Relaxed crystal structures

SnSe (Cmcm), relaxed in HSE06+D3:
{"group": "Cmcm", "cell": {"a": 4.184, "b": 11.437, "c": 4.156}, "sites": [["Sn", "4c", 0, 0.1202, 0.25], ["Se", "4c", 0, 0.3554, 0.25]]}

SnO (Cmcm), relaxed in HSE06+D3:
{"group": "Cmcm", "cell": {"a": 3.451, "b": 11.325, "c": 4.073}, "sites": [["Sn", "4c", 0, 0.8515, 0.25], ["O", "4c", 0, 0.2356, 0.25]]}
